Relaxed structures: Pm-3m ScPt(110) on F-43m BeSe(110)

4 cells of ScPt(110) on 3 of BeSe(110), with [001] along [1-1-2]; the film is strained by −3.8% and −3.8% in the plane and +4.1% along its normal. The learned potential PET-MAD placed the film on the substrate, for up to three pairs of terminations. DFT then relaxed up to 6 Å on each side of the interface, with the rest of the substrate held and the rest of the film rigid, and the same atoms of each slab alone.

The interface (30 Be, 20 Pt, 20 Sc and 30 Se atoms), relaxed in r2SCAN+rVV10:
100
Lattice="3.6455 5.1555 0 -7.291 5.1555 0 0 0 43.2" pbc="T T F"
Se 0.002 1.208 7.329
Se -3.643 6.363 7.329
Se 0.002 6.363 7.329
Be -1.821 2.209 7.877
Be -5.466 7.365 7.877
Be -1.821 7.365 7.877
Be 0.003 0.011 9.207
Be -3.643 5.167 9.207
Be 0.003 5.167 9.207
Se -5.467 3.871 9.27
Se -1.821 3.871 9.27
Se 1.824 3.871 9.27
Se 0.001 1.28 11.077
Be -1.821 2.573 11.098
Se -3.645 6.436 11.077
Se 0.001 6.436 11.077
Be -5.467 7.729 11.098
Be -1.821 7.729 11.098
Be 0 0 12.898
Se -5.468 3.867 12.898
Se -1.823 3.867 12.898
Se 1.823 3.867 12.898
Be -3.646 5.155 12.898
Be 0 5.155 12.898
Se 0 1.289 14.721
Be -1.823 2.578 14.721
Be 1.823 2.578 14.721
Se -3.646 6.444 14.721
Se 0 6.444 14.721
Be -1.823 7.733 14.721
Be 0 0 16.544
Se -5.468 3.867 16.544
Se -1.823 3.867 16.544
Se 1.823 3.867 16.544
Be -3.646 5.155 16.544
Be 0 5.155 16.544
Se 0 1.289 18.366
Be -1.823 2.578 18.366
Be 1.823 2.578 18.366
Se -3.646 6.444 18.366
Se 0 6.444 18.366
Be -1.823 7.733 18.366
Se 1.819 3.88 20.142
Be -3.648 10.304 20.138
Se -1.825 3.878 20.196
Be -3.655 5.147 20.214
Be -0.003 5.18 20.232
Se -1.831 9.004 20.176
Se -0.018 1.359 21.945
Be -5.416 7.68 21.884
Be -1.895 2.635 22.04
Be -1.845 7.657 21.965
Se -3.667 6.387 22.068
Se 0.004 6.438 22.109
Be -3.608 9.936 23.147
Se 1.859 3.829 23.66
Se -1.868 8.922 23.788
Se -1.888 3.934 23.885
Be -3.858 5.232 24.102
Be 0.17 5.217 24.116
Sc -3.721 2.822 25.992
Sc 0.042 0.096 26.136
Sc 1.727 2.78 26.131
Sc -1.788 5.306 26.232
Pt 0.871 5.427 26.369
Pt -4.537 5.478 26.398
Pt -0.958 2.635 26.519
Pt -2.757 7.824 26.549
Pt -2.798 4.009 28.419
Pt 2.653 4.071 28.39
Pt 0.982 1.395 28.601
Sc -1.796 1.439 28.709
Sc -5.469 3.991 28.683
Sc -0.004 3.994 28.689
Sc -3.626 6.597 28.72
Pt -0.865 6.569 28.739
Sc -3.533 2.649 31.08
Pt -0.799 2.649 31.08
Sc -7.178 5.227 31.08
Pt -4.444 5.227 31.08
Sc -1.71 5.227 31.08
Pt 1.024 5.227 31.08
Sc -5.356 7.804 31.08
Pt -2.622 7.804 31.08
Sc -1.707 1.356 33.437
Sc -5.352 3.934 33.437
Sc 0.116 3.934 33.437
Sc -3.529 6.512 33.437
Pt -2.617 3.934 33.529
Pt -6.262 6.512 33.529
Pt -0.794 6.512 33.529
Pt -4.439 9.09 33.529
Pt -0.798 2.645 35.615
Pt -4.443 5.223 35.615
Pt 1.025 5.223 35.615
Pt -2.62 7.801 35.615
Sc -3.532 2.648 35.943
Sc -7.177 5.226 35.943
Sc -1.709 5.226 35.943
Sc -5.355 7.803 35.943

The strained slab of Pm-3m ScPt(110) alone (20 Pt and 20 Sc atoms), relaxed in r2SCAN+rVV10:
40
Lattice="3.6455 5.1555 0 -7.291 5.1555 0 0 0 23.04" pbc="T T F"
Sc 0.033 0.114 6.632
Sc -3.612 2.692 6.632
Sc 1.856 2.692 6.632
Sc -1.789 5.27 6.632
Pt -0.879 2.692 6.943
Pt -4.524 5.27 6.943
Pt 0.944 5.27 6.944
Pt -2.701 7.848 6.944
Sc -1.79 1.404 9.145
Pt 0.944 1.404 9.061
Sc -5.436 3.982 9.145
Pt -2.702 3.982 9.065
Sc 0.032 3.982 9.145
Pt 2.766 3.981 9.068
Sc -3.613 6.559 9.145
Pt -0.879 6.56 9.064
Sc 0.03 0.117 11.525
Sc -3.616 2.695 11.525
Pt -0.882 2.695 11.525
Sc 1.852 2.695 11.525
Pt -4.527 5.273 11.525
Sc -1.793 5.273 11.525
Pt 0.941 5.273 11.525
Pt -2.705 7.851 11.525
Sc -1.79 1.402 13.881
Sc -5.435 3.98 13.881
Sc 0.033 3.98 13.881
Sc -3.612 6.558 13.881
Pt 0.946 1.403 13.974
Pt -2.7 3.981 13.974
Pt 2.769 3.981 13.974
Pt -0.877 6.558 13.974
Pt -0.88 2.692 16.06
Pt -4.526 5.269 16.06
Pt 0.942 5.269 16.06
Pt -2.703 7.847 16.06
Sc 0.031 0.116 16.387
Sc -3.615 2.694 16.387
Sc 1.853 2.694 16.387
Sc -1.792 5.272 16.387
